Relaxed structures: Pm-3n Nb3Pt(110) on Pnma Rb2ZnCl4(010)

3 cells of Nb3Pt(110) on 1 of Rb2ZnCl4(010), with [1-11] along [100]; the film is strained by +3.1% and −0.4% in the plane and −1.7% along its normal. The learned potential PET-MAD placed the film on the substrate, for up to three pairs of terminations. DFT then relaxed up to 6 Å on each side of the interface, with the rest of the substrate held and the rest of the film rigid, and the same atoms of each slab alone.

The interface (48 Cl, 72 Nb, 24 Pt, 24 Rb and 12 Zn atoms), relaxed in r2SCAN+rVV10:
180
Lattice="9.216 0 0 0 12.5919 0 0 0 50.4" pbc="T T F"
Cl 1.658 8.369 7.509
Cl 6.265 10.529 7.503
Zn 2.461 7.184 9.195
Rb 7.949 8.185 9.227
Rb 3.346 10.721 9.236
Zn 7.07 11.715 9.194
Cl 6.362 1.272 9.294
Cl 1.754 5.032 9.282
Cl 4.71 7.323 9.527
Cl 0.101 11.573 9.523
Rb 0.154 2.24 9.63
Rb 4.761 4.064 9.63
Cl 3.044 1.597 10.863
Cl 7.655 4.702 10.862
Cl 1.565 8.199 11.067
Cl 6.178 10.692 11.063
Zn 2.096 0.908 12.805
Rb 5.742 0.899 12.834
Cl 9.078 1.212 12.831
Cl 4.472 5.077 12.832
Rb 1.135 5.402 12.832
Zn 6.706 5.389 12.804
Rb 4.417 8.473 12.805
Rb 9.023 10.417 12.806
Cl 7.483 7.511 12.972
Cl 2.876 11.378 12.966
Cl 1.649 8.253 14.53
Cl 6.257 10.635 14.53
Cl 2.959 1.957 14.606
Cl 7.567 4.339 14.606
Cl 6.287 1.135 16.343
Rb 0.156 2.219 16.343
Rb 4.764 4.077 16.343
Cl 1.679 5.161 16.343
Zn 2.543 7.263 16.343
Rb 8.057 7.328 16.343
Cl 4.784 7.391 16.343
Cl 0.176 11.496 16.343
Rb 3.449 11.56 16.343
Zn 7.151 11.625 16.343
Cl 2.959 1.957 18.081
Cl 7.567 4.339 18.081
Cl 1.649 8.253 18.157
Cl 6.257 10.635 18.157
Zn 2.065 0.967 19.894
Rb 5.767 1.032 19.894
Cl 9.04 1.095 19.894
Cl 4.432 5.2 19.894
Rb 1.159 5.264 19.894
Zn 6.673 5.329 19.894
Cl 7.537 7.431 19.894
Rb 4.452 8.515 19.894
Rb 9.06 10.373 19.894
Cl 2.929 11.457 19.894
Cl 1.649 8.253 21.632
Cl 6.257 10.635 21.632
Cl 2.959 1.957 21.708
Cl 7.567 4.339 21.708
Cl 0.247 11.655 23.064
Cl 6.37 1.244 23.345
Rb 3.52 11.519 23.296
Zn 7.226 11.771 23.275
Rb 0.223 2.309 23.436
Cl 1.745 5.177 23.53
Zn 2.52 7.331 23.503
Rb 8.061 7.342 23.496
Cl 4.772 7.373 23.468
Rb 4.826 3.97 24.194
Cl 6.472 10.673 25.096
Cl 1.632 8.464 25.226
Cl 2.747 1.178 25.58
Cl 7.398 5.103 26.014
Rb 0.24 11.297 26.235
Rb 1.275 4.303 26.725
Rb 4.679 8.589 26.665
Cl 5.244 2.764 27.371
Cl 3.826 5.834 27.431
Cl 8.876 1.766 27.482
Cl 2.924 10.908 27.666
Cl 7.65 8.9 27.766
Rb 6.167 12.459 27.751
Zn 2.95 0.933 27.989
Zn 6.714 4.618 28.229
Cl 0.324 6.364 28.818
Nb 1.012 1.559 29.642
Nb 4.255 2.864 29.729
Nb 4.67 6.168 29.735
Nb 7.274 7.07 29.712
Nb 1.571 11.526 29.731
Nb 7.77 10.156 29.948
Pt 3.66 0.395 30.68
Pt 6.733 4.425 30.724
Pt 8.268 0.109 30.774
Pt 2.218 4.289 30.783
Pt 5.191 8.657 30.772
Pt 0.699 8.785 30.837
Nb 5.976 1.866 31.399
Nb 9.037 6.067 31.368
Nb 5.97 11.247 31.432
Nb 9.046 2.876 31.456
Nb 2.953 7.009 31.462
Nb 2.956 10.231 31.46
Nb 1.393 0.26 32.434
Nb 4.468 4.441 32.408
Nb 7.519 8.645 32.395
Nb 2.914 2.345 32.472
Nb 6.001 6.538 32.461
Nb 9.075 10.748 32.514
Nb 4.463 12.298 33.236
Nb 7.48 0.832 33.287
Nb 7.56 3.933 33.288
Nb 1.322 5.009 33.287
Nb 1.431 8.046 33.311
Nb 4.406 9.171 33.331
Pt 5.236 2.341 34.167
Pt 0.588 2.369 34.191
Pt 3.677 6.531 34.193
Pt 8.307 6.54 34.18
Pt 2.185 10.73 34.196
Pt 6.719 10.768 34.173
Nb 2.918 0.776 35.089
Nb 2.916 3.915 35.088
Nb 5.99 4.974 35.089
Nb 5.988 8.112 35.088
Nb 9.062 9.171 35.089
Nb 9.06 12.31 35.088
Nb 5.987 0.257 35.994
Nb 7.521 2.354 35.984
Nb 9.059 4.454 35.994
Nb 1.377 6.552 35.984
Nb 2.915 8.652 35.994
Nb 4.449 10.749 35.984
Nb 1.376 1.818 36.885
Nb 4.452 2.875 36.89
Nb 4.448 6.016 36.885
Nb 7.524 7.072 36.89
Nb 7.52 10.213 36.885
Nb 1.38 11.269 36.89
Pt 3.682 0.249 37.783
Pt 8.291 0.249 37.778
Pt 2.147 4.446 37.778
Pt 6.754 4.446 37.783
Pt 0.61 8.643 37.783
Pt 5.219 8.643 37.778
Nb 5.971 1.826 38.701
Nb 9.073 2.863 38.699
Nb 9.043 6.023 38.701
Nb 2.929 7.06 38.699
Nb 2.899 10.22 38.701
Nb 6.001 11.257 38.699
Nb 1.38 0.254 39.533
Nb 4.452 4.451 39.533
Nb 7.524 8.649 39.533
Nb 2.916 2.353 39.557
Nb 5.987 6.551 39.557
Nb 9.059 10.748 39.557
Nb 7.499 3.924 40.449
Nb 1.355 8.122 40.449
Nb 4.427 12.319 40.449
Nb 7.543 0.757 40.453
Nb 1.399 4.954 40.453
Nb 4.471 9.151 40.453
Pt 0.679 2.288 41.429
Pt 5.149 2.401 41.421
Pt 3.751 6.486 41.429
Pt 8.221 6.598 41.421
Pt 6.823 10.683 41.429
Pt 2.077 10.796 41.421
Nb 2.892 0.797 42.153
Nb 2.946 3.906 42.162
Nb 5.964 4.994 42.153
Nb 6.018 8.103 42.162
Nb 9.036 9.191 42.153
Nb 9.09 12.3 42.162
Nb 5.991 0.252 42.867
Nb 7.519 2.356 42.886
Nb 9.063 4.449 42.867
Nb 1.375 6.553 42.886
Nb 2.919 8.647 42.867
Nb 4.447 10.75 42.886

The strained slab of Pm-3n Nb3Pt(110) alone (72 Nb and 24 Pt atoms), relaxed in r2SCAN+rVV10:
96
Lattice="9.216 0 0 0 12.5919 0 0 0 26.88" pbc="T T F"
Nb 4.696 3.271 6.891
Nb 4.333 5.784 6.936
Nb 7.67 7.335 6.936
Nb 7.308 9.847 6.889
Nb 1.701 1.777 7.048
Nb 1.087 11.345 7.049
Pt 2.147 4.352 7.832
Pt 0.639 8.77 7.832
Pt 3.718 0.267 7.873
Pt 8.285 0.262 7.872
Pt 6.855 4.567 7.857
Pt 5.149 8.552 7.857
Nb 9.013 2.837 8.495
Nb 9.119 6.042 8.544
Nb 2.885 7.077 8.543
Nb 2.99 10.282 8.496
Nb 5.927 1.84 8.551
Nb 6.078 11.279 8.55
Nb 1.394 0.264 9.538
Nb 4.465 4.466 9.538
Nb 6.002 6.559 9.483
Nb 7.537 8.655 9.539
Nb 2.931 2.373 9.56
Nb 9.072 10.748 9.56
Nb 7.498 0.821 10.426
Nb 7.569 3.88 10.4
Nb 1.367 5 10.396
Nb 1.421 8.117 10.394
Nb 4.436 9.239 10.402
Nb 4.506 12.297 10.424
Pt 0.618 2.37 11.279
Pt 5.235 2.353 11.299
Pt 8.304 6.531 11.264
Pt 3.7 6.59 11.266
Pt 2.168 10.749 11.277
Pt 6.769 10.767 11.302
Nb 2.932 0.79 12.19
Nb 2.93 3.928 12.189
Nb 6.004 4.987 12.19
Nb 6.002 8.126 12.189
Nb 9.076 9.184 12.19
Nb 9.074 12.323 12.189
Nb 6.001 0.27 13.095
Nb 7.534 2.368 13.085
Nb 9.073 4.468 13.095
Nb 1.39 6.565 13.085
Nb 2.929 8.665 13.095
Nb 4.462 10.762 13.085
Nb 1.39 1.832 13.986
Nb 4.465 2.888 13.991
Nb 4.462 6.029 13.986
Nb 7.537 7.085 13.991
Nb 7.534 10.226 13.986
Nb 1.393 11.283 13.991
Pt 3.696 0.262 14.884
Pt 8.304 0.262 14.879
Pt 2.16 4.459 14.879
Pt 6.768 4.459 14.884
Pt 0.624 8.657 14.884
Pt 5.232 8.657 14.879
Nb 5.984 1.839 15.802
Nb 9.087 2.876 15.799
Nb 9.056 6.037 15.802
Nb 2.943 7.073 15.799
Nb 2.912 10.234 15.802
Nb 6.015 11.271 15.799
Nb 1.394 0.268 16.634
Nb 4.466 4.465 16.634
Nb 7.538 8.662 16.634
Nb 2.929 2.367 16.657
Nb 6.001 6.564 16.657
Nb 9.073 10.761 16.657
Nb 7.513 3.938 17.549
Nb 1.369 8.135 17.549
Nb 4.441 12.332 17.549
Nb 7.556 0.77 17.554
Nb 1.412 4.968 17.554
Nb 4.484 9.165 17.554
Pt 0.693 2.302 18.529
Pt 5.162 2.415 18.522
Pt 3.765 6.499 18.529
Pt 8.234 6.612 18.522
Pt 6.837 10.697 18.529
Pt 2.09 10.809 18.522
Nb 2.906 0.81 19.254
Nb 2.959 3.919 19.262
Nb 5.978 5.007 19.254
Nb 6.032 8.116 19.262
Nb 9.05 9.205 19.254
Nb 9.104 12.314 19.262
Nb 6.005 0.266 19.968
Nb 7.533 2.369 19.987
Nb 9.077 4.463 19.968
Nb 1.389 6.566 19.987
Nb 2.933 8.66 19.968
Nb 4.461 10.764 19.987

The interface (48 Cl, 72 Nb, 24 Pt, 24 Rb and 12 Zn atoms), relaxed in r2SCAN+rVV10:
180
Lattice="9.216 0 0 0 12.5919 0 0 0 50.4" pbc="T T F"
Cl 1.658 8.369 7.327
Cl 6.265 10.529 7.321
Zn 2.461 7.184 9.013
Rb 7.949 8.185 9.045
Zn 7.07 11.715 9.012
Cl 6.362 1.272 9.111
Cl 1.754 5.032 9.099
Rb 3.346 10.721 9.053
Cl 4.71 7.323 9.345
Cl 0.101 11.573 9.34
Rb 0.154 2.24 9.448
Rb 4.761 4.064 9.448
Cl 3.044 1.597 10.68
Cl 7.655 4.702 10.68
Cl 1.565 8.199 10.885
Cl 6.178 10.692 10.881
Zn 2.096 0.908 12.623
Cl 9.078 1.212 12.649
Cl 4.472 5.077 12.649
Rb 1.135 5.402 12.65
Zn 6.706 5.389 12.622
Rb 4.417 8.473 12.623
Rb 9.023 10.417 12.624
Rb 5.742 0.899 12.651
Cl 7.483 7.511 12.79
Cl 2.876 11.378 12.784
Cl 1.649 8.253 14.348
Cl 6.257 10.635 14.348
Cl 2.959 1.957 14.423
Cl 7.567 4.339 14.423
Cl 6.287 1.135 16.161
Rb 0.156 2.219 16.161
Rb 4.764 4.077 16.161
Cl 1.679 5.161 16.161
Zn 2.543 7.263 16.161
Rb 8.057 7.328 16.161
Cl 4.784 7.391 16.161
Cl 0.176 11.496 16.161
Rb 3.449 11.56 16.161
Zn 7.151 11.625 16.161
Cl 2.959 1.957 17.899
Cl 7.567 4.339 17.899
Cl 1.649 8.253 17.974
Cl 6.257 10.635 17.974
Zn 2.065 0.967 19.712
Rb 5.767 1.032 19.712
Cl 9.04 1.095 19.712
Cl 4.432 5.2 19.712
Rb 1.159 5.264 19.712
Zn 6.673 5.329 19.712
Cl 7.537 7.431 19.712
Rb 4.452 8.515 19.712
Rb 9.06 10.373 19.712
Cl 2.929 11.457 19.712
Cl 1.649 8.253 21.45
Cl 6.257 10.635 21.45
Cl 2.959 1.957 21.525
Cl 7.567 4.339 21.525
Cl 6.414 1.262 22.968
Rb 0.269 2.214 23.098
Cl 4.734 7.495 23.122
Rb 3.349 11.13 23.094
Rb 4.666 4.181 23.17
Cl 0.108 11.457 23.17
Zn 7.106 11.699 23.243
Zn 2.495 7.418 23.393
Rb 8.006 7.358 23.448
Cl 1.595 5.333 23.644
Cl 3.095 1.366 24.772
Cl 1.831 8.775 25.056
Cl 6.135 10.911 25.145
Cl 6.552 5.13 25.721
Rb 5.87 1.634 26.076
Cl 9.199 1.233 26.158
Zn 2.134 1.066 26.821
Rb 8.842 10.643 26.996
Rb 4.413 8.736 27.143
Rb 0.513 4.416 27.282
Cl 2.747 11.63 27.699
Cl 9.089 7.502 27.836
Cl 3.163 2.665 28.114
Zn 6.266 5.689 28.116
Cl 7.341 2.103 28.611
Cl 3.334 6.114 28.596
Nb 5.075 2.024 30.011
Nb 8.089 6.384 30.006
Nb 0.717 8.371 30.091
Nb 2.123 10.423 30.089
Nb 6.796 4.037 30.192
Nb 3.882 12.38 30.172
Nb 5.249 6.78 30.613
Nb 8.478 1.591 30.799
Nb 2.075 2.443 30.793
Nb 2.235 5.627 30.896
Nb 5.184 9.69 30.902
Nb 8.209 10.995 30.969
Pt 9.141 4.242 31.54
Pt 1.353 12.508 31.544
Pt 4.448 4.101 31.629
Pt 2.952 8.332 31.627
Pt 7.551 8.432 31.587
Pt 6.12 12.567 31.631
Nb 3.631 1.534 32.579
Nb 6.842 2.551 32.573
Nb 6.71 5.769 32.591
Nb 0.64 6.783 32.557
Nb 0.611 9.938 32.614
Nb 3.735 10.999 32.567
Nb 3.692 6.224 33.436
Nb 5.254 8.339 33.426
Nb 0.632 2.075 33.452
Nb 2.166 4.151 33.473
Nb 6.773 10.467 33.53
Nb 8.335 12.529 33.507
Nb 5.241 0.483 34.35
Nb 5.234 3.606 34.343
Nb 8.312 4.651 34.321
Nb 8.28 7.804 34.325
Nb 2.154 12.032 34.345
Nb 2.191 8.861 34.352
Pt 2.931 2.044 35.271
Pt 7.538 2.044 35.277
Pt 1.394 6.241 35.277
Pt 6.003 6.241 35.271
Pt 4.466 10.438 35.277
Pt 9.075 10.438 35.271
Nb 0.631 0.473 36.171
Nb 0.629 3.612 36.17
Nb 3.703 4.67 36.171
Nb 3.701 7.809 36.17
Nb 6.775 8.868 36.171
Nb 6.773 12.006 36.17
Nb 5.233 2.051 37.066
Nb 6.772 4.151 37.076
Nb 8.305 6.248 37.066
Nb 0.628 8.348 37.076
Nb 2.161 10.446 37.066
Nb 3.7 12.545 37.076
Nb 8.305 1.515 37.966
Nb 2.164 2.571 37.971
Nb 2.161 5.712 37.966
Nb 5.236 6.769 37.971
Nb 5.233 9.909 37.966
Nb 8.308 10.966 37.971
Pt 4.489 4.136 38.857
Pt 9.05 4.143 38.851
Pt 2.906 8.341 38.851
Pt 7.561 8.333 38.857
Pt 1.417 12.53 38.857
Pt 5.978 12.538 38.851
Nb 3.745 1.475 39.771
Nb 6.708 2.584 39.77
Nb 6.817 5.672 39.771
Nb 0.564 6.781 39.77
Nb 0.673 9.869 39.771
Nb 3.636 10.978 39.77
Nb 0.647 2.051 40.598
Nb 2.153 4.165 40.557
Nb 3.719 6.248 40.598
Nb 5.225 8.362 40.557
Nb 6.791 10.445 40.598
Nb 8.297 12.559 40.557
Nb 5.245 0.419 41.616
Nb 5.22 3.66 41.605
Nb 8.317 4.616 41.616
Nb 8.292 7.857 41.605
Nb 2.173 8.813 41.616
Nb 2.148 12.054 41.605
Pt 7.582 2.079 42.304
Pt 3.031 2.173 42.295
Pt 1.438 6.276 42.304
Pt 6.103 6.37 42.295
Pt 4.51 10.474 42.304
Pt 9.175 10.567 42.295
Nb 0.918 3.706 43.144
Nb 3.99 7.903 43.144
Nb 7.062 12.1 43.144
Nb 0.7 0.833 43.156
Nb 3.772 5.031 43.156
Nb 6.844 9.228 43.156

The strained slab of Pm-3n Nb3Pt(110) alone (72 Nb and 24 Pt atoms), relaxed in r2SCAN+rVV10:
96
Lattice="9.216 0 0 0 12.5919 0 0 0 26.88" pbc="T T F"
Nb 5.159 2.021 6.959
Nb 6.673 4.136 6.975
Nb 8.227 6.22 6.959
Nb 0.542 8.32 6.975
Nb 2.086 10.417 6.96
Nb 3.606 12.527 6.981
Nb 8.273 1.496 7.655
Nb 2.074 2.601 7.654
Nb 2.112 5.668 7.659
Nb 5.124 6.791 7.662
Nb 5.177 9.87 7.652
Nb 8.191 10.97 7.655
Pt 9.049 4.063 8.343
Pt 4.324 4.184 8.348
Pt 2.907 8.26 8.347
Pt 7.391 8.38 8.342
Pt 5.993 12.456 8.34
Pt 1.232 12.579 8.341
Nb 3.604 1.51 9.356
Nb 6.698 2.532 9.352
Nb 6.674 5.705 9.356
Nb 0.556 6.735 9.355
Nb 0.531 9.905 9.354
Nb 3.625 10.928 9.354
Nb 2.075 4.124 10.25
Nb 0.543 2.023 10.297
Nb 3.614 6.222 10.297
Nb 5.149 8.319 10.251
Nb 6.685 10.42 10.297
Nb 8.22 12.518 10.261
Nb 5.165 0.45 11.135
Nb 5.136 3.6 11.129
Nb 8.239 4.647 11.131
Nb 8.208 7.799 11.128
Nb 2.095 8.846 11.132
Nb 2.066 11.995 11.131
Pt 2.847 2.025 12.063
Pt 7.454 2.025 12.068
Pt 1.31 6.222 12.068
Pt 5.919 6.222 12.063
Pt 4.382 10.419 12.068
Pt 8.991 10.419 12.063
Nb 0.547 0.454 12.962
Nb 0.545 3.592 12.961
Nb 3.619 4.651 12.962
Nb 3.617 7.79 12.961
Nb 6.691 8.848 12.962
Nb 6.689 11.987 12.961
Nb 5.149 2.032 13.857
Nb 6.688 4.132 13.867
Nb 8.221 6.229 13.857
Nb 0.544 8.329 13.867
Nb 2.077 10.427 13.857
Nb 3.616 12.526 13.867
Nb 8.221 1.496 14.758
Nb 2.08 2.552 14.763
Nb 2.077 5.693 14.758
Nb 5.152 6.749 14.763
Nb 5.149 9.89 14.758
Nb 8.224 10.947 14.763
Pt 4.405 4.117 15.648
Pt 8.966 4.124 15.643
Pt 2.822 8.322 15.643
Pt 7.477 8.314 15.648
Pt 1.333 12.511 15.648
Pt 5.894 12.519 15.643
Nb 3.661 1.456 16.562
Nb 6.624 2.565 16.562
Nb 6.733 5.653 16.562
Nb 0.48 6.762 16.562
Nb 0.589 9.85 16.562
Nb 3.552 10.959 16.562
Nb 2.069 4.145 17.349
Nb 5.141 8.343 17.349
Nb 8.213 12.54 17.349
Nb 0.563 2.031 17.39
Nb 3.635 6.229 17.39
Nb 6.707 10.426 17.39
Nb 5.161 0.4 18.408
Nb 5.136 3.641 18.397
Nb 8.233 4.597 18.408
Nb 8.208 7.838 18.397
Nb 2.089 8.794 18.408
Nb 2.064 12.035 18.397
Pt 7.498 2.06 19.095
Pt 2.947 2.154 19.087
Pt 1.354 6.257 19.095
Pt 6.019 6.351 19.087
Pt 4.426 10.454 19.095
Pt 9.091 10.548 19.087
Nb 0.616 0.814 19.948
Nb 0.834 3.687 19.936
Nb 3.688 5.011 19.948
Nb 3.906 7.884 19.936
Nb 6.76 9.209 19.948
Nb 6.978 12.081 19.936

The interface (48 Cl, 72 Nb, 24 Pt, 24 Rb and 12 Zn atoms), relaxed in r2SCAN+rVV10:
180
Lattice="9.216 0 0 0 12.5919 0 0 0 50.4" pbc="T T F"
Cl 1.658 8.369 7.459
Cl 6.265 10.529 7.454
Zn 2.461 7.184 9.146
Zn 7.07 11.715 9.145
Cl 6.362 1.272 9.244
Cl 1.754 5.032 9.232
Rb 7.949 8.185 9.178
Rb 3.346 10.721 9.186
Cl 4.71 7.323 9.477
Cl 0.101 11.573 9.473
Rb 0.154 2.24 9.581
Rb 4.761 4.064 9.581
Cl 3.044 1.597 10.813
Cl 7.655 4.702 10.813
Cl 1.565 8.199 11.017
Cl 6.178 10.692 11.014
Zn 2.096 0.908 12.755
Rb 5.742 0.899 12.784
Cl 9.078 1.212 12.781
Cl 4.472 5.077 12.782
Rb 1.135 5.402 12.783
Zn 6.706 5.389 12.755
Rb 4.417 8.473 12.755
Rb 9.023 10.417 12.756
Cl 7.483 7.511 12.923
Cl 2.876 11.378 12.916
Cl 1.649 8.253 14.48
Cl 6.257 10.635 14.48
Cl 2.959 1.957 14.556
Cl 7.567 4.339 14.556
Cl 6.287 1.135 16.294
Rb 0.156 2.219 16.294
Rb 4.764 4.077 16.294
Cl 1.679 5.161 16.294
Zn 2.543 7.263 16.294
Rb 8.057 7.328 16.294
Cl 4.784 7.391 16.294
Cl 0.176 11.496 16.294
Rb 3.449 11.56 16.294
Zn 7.151 11.625 16.294
Cl 2.959 1.957 18.031
Cl 7.567 4.339 18.031
Cl 1.649 8.253 18.107
Cl 6.257 10.635 18.107
Zn 2.065 0.967 19.845
Rb 5.767 1.032 19.845
Cl 9.04 1.095 19.845
Cl 4.432 5.2 19.845
Rb 1.159 5.264 19.845
Zn 6.673 5.329 19.845
Cl 7.537 7.431 19.845
Rb 4.452 8.515 19.845
Rb 9.06 10.373 19.845
Cl 2.929 11.457 19.845
Cl 1.649 8.253 21.582
Cl 6.257 10.635 21.582
Cl 2.959 1.957 21.658
Cl 7.567 4.339 21.658
Cl 4.771 7.547 23.084
Rb 8.011 7.766 23.169
Rb 4.841 4.1 23.292
Cl 1.789 5.114 23.303
Cl 0.127 11.315 23.291
Rb 3.41 11.497 23.293
Cl 6.237 1.082 23.435
Rb 0.166 2.224 23.413
Zn 2.576 7.231 23.393
Zn 7.122 11.589 23.453
Cl 7.78 5.091 24.977
Cl 6.242 10.479 25.242
Cl 1.652 8.168 25.254
Cl 2.808 1.696 25.614
Cl 4.372 5.686 26.032
Cl 8.817 0.86 26.273
Rb 5.729 0.844 26.829
Rb 1.307 4.846 26.845
Zn 6.456 5.46 26.763
Rb 9.143 10.357 26.826
Rb 4.253 8.607 27.205
Zn 1.598 1.171 27.567
Cl 7.113 7.403 27.86
Cl 3.109 11.43 27.875
Cl 7.341 3.814 28.092
Cl 3.934 3.447 28.314
Pt 0.971 1.147 29.93
Pt 4.181 5.499 29.903
Pt 8.711 5.565 29.906
Pt 2.212 9.605 29.874
Pt 5.427 1.253 30.039
Pt 7.19 9.691 29.971
Nb 6.181 7.155 30.44
Nb 3.291 12.105 30.429
Nb 2.98 2.825 30.495
Nb 0.287 7.963 30.509
Nb 6.512 3.773 30.556
Nb 0.015 11.361 30.577
Nb 3.215 7.51 31.382
Nb 6.244 11.721 31.444
Nb 7.806 1.232 31.469
Nb 0.132 3.311 31.461
Nb 1.71 5.381 31.461
Nb 4.724 9.611 31.456
Nb 4.809 4.837 32.335
Nb 7.711 5.977 32.303
Nb 1.746 0.622 32.406
Nb 4.606 1.799 32.371
Nb 7.89 9.03 32.371
Nb 1.621 10.219 32.354
Pt 0.899 7.517 33.211
Pt 5.509 7.497 33.201
Pt 3.973 11.709 33.217
Pt 8.557 11.708 33.242
Pt 2.429 3.321 33.251
Pt 7.011 3.316 33.253
Nb 6.264 0.681 34.09
Nb 0.129 1.757 34.097
Nb 0.109 4.872 34.071
Nb 3.204 5.95 34.068
Nb 3.194 9.072 34.077
Nb 6.269 10.135 34.087
Nb 3.197 1.219 35.035
Nb 4.73 3.316 35.025
Nb 6.269 5.416 35.035
Nb 7.802 7.514 35.025
Nb 0.125 9.614 35.035
Nb 1.658 11.711 35.025
Nb 7.801 2.78 35.925
Nb 1.661 3.837 35.93
Nb 1.657 6.978 35.925
Nb 4.733 8.034 35.93
Nb 4.729 11.175 35.925
Nb 7.805 12.231 35.93
Pt 0.891 1.211 36.824
Pt 5.5 1.211 36.818
Pt 3.963 5.408 36.824
Pt 8.572 5.408 36.818
Pt 2.428 9.605 36.818
Pt 7.035 9.605 36.824
Nb 3.197 2.778 37.717
Nb 6.272 3.837 37.718
Nb 6.269 6.976 37.717
Nb 0.128 8.034 37.718
Nb 0.126 11.173 37.717
Nb 3.2 12.232 37.718
Nb 7.804 1.213 38.618
Nb 0.125 3.313 38.624
Nb 1.66 5.41 38.618
Nb 3.197 7.51 38.624
Nb 4.732 9.608 38.618
Nb 6.269 11.707 38.624
Nb 1.646 0.676 39.548
Nb 4.718 4.874 39.548
Nb 7.789 9.071 39.548
Nb 4.74 1.743 39.555
Nb 7.812 5.941 39.555
Nb 1.668 10.138 39.555
Pt 2.388 3.332 40.298
Pt 7.074 3.285 40.301
Pt 0.93 7.482 40.301
Pt 5.46 7.529 40.298
Pt 4.002 11.679 40.301
Pt 8.532 11.727 40.298
Nb 6.287 0.674 41.459
Nb 0.113 1.746 41.456
Nb 0.143 4.872 41.459
Nb 3.185 5.944 41.456
Nb 3.215 9.069 41.459
Nb 6.257 10.141 41.456
Nb 3.194 1.211 42.081
Nb 4.726 3.313 42.095
Nb 6.266 5.408 42.081
Nb 7.798 7.51 42.095
Nb 0.122 9.606 42.081
Nb 1.654 11.708 42.095
Nb 7.63 2.878 42.915
Nb 1.835 3.749 42.919
Nb 1.486 7.075 42.915
Nb 4.907 7.946 42.919
Nb 4.559 11.272 42.915
Nb 7.979 12.144 42.919

The strained slab of Pm-3n Nb3Pt(110) alone (72 Nb and 24 Pt atoms), relaxed in r2SCAN+rVV10:
96
Lattice="9.216 0 0 0 12.5919 0 0 0 26.88" pbc="T T F"
Pt 1.064 1.154 6.948
Pt 5.411 1.323 6.948
Pt 4.137 5.351 6.948
Pt 8.484 5.519 6.948
Pt 7.208 9.549 6.948
Pt 2.34 9.716 6.948
Nb 3.11 2.889 7.489
Nb 6.441 3.783 7.487
Nb 6.181 7.088 7.489
Nb 0.297 7.98 7.486
Nb 0.038 11.284 7.489
Nb 3.37 12.176 7.487
Nb 7.846 1.237 8.444
Nb 0.167 3.335 8.425
Nb 1.701 5.435 8.444
Nb 3.238 7.532 8.424
Nb 4.773 9.632 8.446
Nb 6.311 11.73 8.424
Nb 1.8 0.649 9.351
Nb 4.679 1.824 9.352
Nb 4.872 4.847 9.351
Nb 7.751 6.021 9.352
Nb 7.944 9.044 9.351
Nb 1.607 10.219 9.352
Pt 2.459 3.345 10.227
Pt 7.089 3.327 10.228
Pt 0.945 7.524 10.227
Pt 5.531 7.542 10.227
Pt 4.017 11.721 10.228
Pt 8.603 11.739 10.226
Nb 6.307 0.704 11.08
Nb 0.171 1.768 11.079
Nb 0.163 4.901 11.081
Nb 3.243 5.966 11.079
Nb 3.235 9.098 11.081
Nb 6.315 10.163 11.079
Nb 3.239 1.242 12.027
Nb 4.773 3.339 12.018
Nb 6.311 5.439 12.027
Nb 7.845 7.536 12.018
Nb 0.167 9.636 12.027
Nb 1.701 11.734 12.018
Nb 7.844 2.803 12.918
Nb 1.704 3.859 12.923
Nb 1.7 7 12.918
Nb 4.776 8.056 12.923
Nb 4.772 11.197 12.918
Nb 7.848 12.254 12.923
Pt 0.934 1.233 13.816
Pt 5.543 1.233 13.811
Pt 4.006 5.43 13.816
Pt 8.615 5.431 13.811
Pt 2.471 9.628 13.811
Pt 7.078 9.628 13.816
Nb 3.24 2.801 14.709
Nb 6.314 3.86 14.71
Nb 6.312 6.998 14.709
Nb 0.17 8.057 14.71
Nb 0.168 11.195 14.709
Nb 3.242 12.254 14.71
Nb 7.846 1.236 15.611
Nb 0.167 3.335 15.617
Nb 1.702 5.433 15.611
Nb 3.239 7.532 15.617
Nb 4.774 9.63 15.611
Nb 6.311 11.73 15.617
Nb 1.688 0.699 16.54
Nb 4.783 1.766 16.548
Nb 4.76 4.896 16.54
Nb 7.855 5.963 16.548
Nb 7.832 9.094 16.54
Nb 1.711 10.16 16.548
Pt 7.116 3.307 17.293
Pt 2.431 3.354 17.291
Pt 0.972 7.505 17.293
Pt 5.503 7.552 17.291
Pt 4.044 11.702 17.293
Pt 8.575 11.749 17.291
Nb 0.156 1.769 18.449
Nb 3.228 5.966 18.449
Nb 6.3 10.163 18.449
Nb 6.329 0.697 18.452
Nb 0.185 4.894 18.452
Nb 3.257 9.091 18.452
Nb 3.236 1.234 19.074
Nb 4.769 3.336 19.088
Nb 6.308 5.431 19.074
Nb 7.841 7.533 19.088
Nb 0.164 9.628 19.074
Nb 1.697 11.73 19.088
Nb 7.673 2.9 19.908
Nb 1.877 3.772 19.911
Nb 1.529 7.098 19.908
Nb 4.949 7.969 19.911
Nb 4.601 11.295 19.908
Nb 8.021 12.166 19.911
